Computed properties of VS2IBr (P-1)

VS2IBr was modelled from NbSe2IBr (P-1; itself a constructed crystal) by replacing Se by S, then replacing Nb by V.

How was it computed?
Structure relaxed by r2SCAN+D3(BJ) in our DFT code. Relaxed separately: the hybrid HSE06+D3 (VASP) and rVV10 (our DFT code).

Computing times, on virtual CPUs of a shared Intel Xeon server
Method | k-points | One run
r2SCAN+D3(BJ) (our DFT code) | 4×5×4 | 3.9 min on 1 CPU
rVV10 (our DFT code) | 4×5×4 | 2.3 min on 1 CPU
r2SCAN+D3(BJ)-ATM (our DFT code) | 4×5×4 | 2.6 min on 1 CPU
HSE06+D3 (VASP) | 2×2×2 | not given
DD-PBE0+SOC (our DFT code) | 2×3×2 | 6.6 min on 2 CPUs
PBEsol+DMFT (w2dynamics) | 6×6×6 | not given
One run is the wall time to compute the 10-atom cell from scratch, at fixed geometry with those k-points, plus any analysis of its bands, orbitals and charges, which differs between methods. One run of DD-PBE0+SOC (our DFT code) leaves out the run for its permittivity. Semilocal runs correct the energies, forces and stresses of HSE06+D3 (VASP) for a coarse k-mesh, and a single run's time leaves them out. DMFT's k-points and times are for primitive cells, which can have fewer atoms, and one run covers its bands and all the iterations of its loop.

Spin-orbit coupling is left out of the properties listed below, though the crystal holds I. The formation energy's elemental references include the Br2 molecule, the I2 molecule and the S8 molecule. HSE06+D3 (VASP): In tests on layered crystals, this functional mostly had a layer's own lattice within 1%, but put the layers 2 to 3% too far apart. The HSE06+D3 k-mesh is coarse, which can put its gap about 0.1 eV off.

Where are the atoms?
The crystal is triclinic (P-1). Its primitive cell in POSCAR format:
VS2IBr
1.0
6.4173 0.0237 0.0274
-3.1302 5.8466 -0.0757
-0.1303 -3.5279 6.6398
S Br V I
4 2 2 2
Direct
0.0746 0.6613 0.2935
0.9254 0.3387 0.7065
0.2204 0.6878 0.8819
0.7796 0.3122 0.1181
0.4068 0.2484 0.7793
0.5932 0.7516 0.2207
0.1284 0.3856 0.9989
0.8716 0.6144 0.0011
0.2029 0.1764 0.2462
0.7971 0.8236 0.7538

What is known of its stability?
At 0 K, r2SCAN+D3(BJ) finds no imaginary vibration at the zone centre.

What does the calculation predict?
Property | r2SCAN+D3(BJ) | HSE06+D3 | rVV10
Band gap (eV) | 1.03 | 2.05 | 0.73
Formation energy (eV/atom) | −0.849 | n/a | −0.820
Volume per atom (Å³) | 24.82 | 25.12 | 25.28
Bulk modulus (GPa) | n/a | n/a | 26
Harmonic-mean electron mass (m_e) | 1.513 | n/a | 1.614
Shear modulus (GPa) | n/a | n/a | 13

In r2SCAN+D3(BJ) the gap is nearly direct; the valence edge is mainly V d; the conduction edge is mainly V d. Dynamical mean-field theory (PBEsol+DMFT in w2dynamics; U = 5.8 eV and J = 0.64 eV on V d; a static U of 3 eV on Br p and 3 eV on I p and 3 eV on S p) describes the paramagnet at 600 K. Such results depend on U and J, and a gap is typically 0.6 eV off. The paramagnet is an insulator, whose states are 83% V d just below the gap and 73% just above. It has a gap of about 0.5 eV and no large unscreened d moment.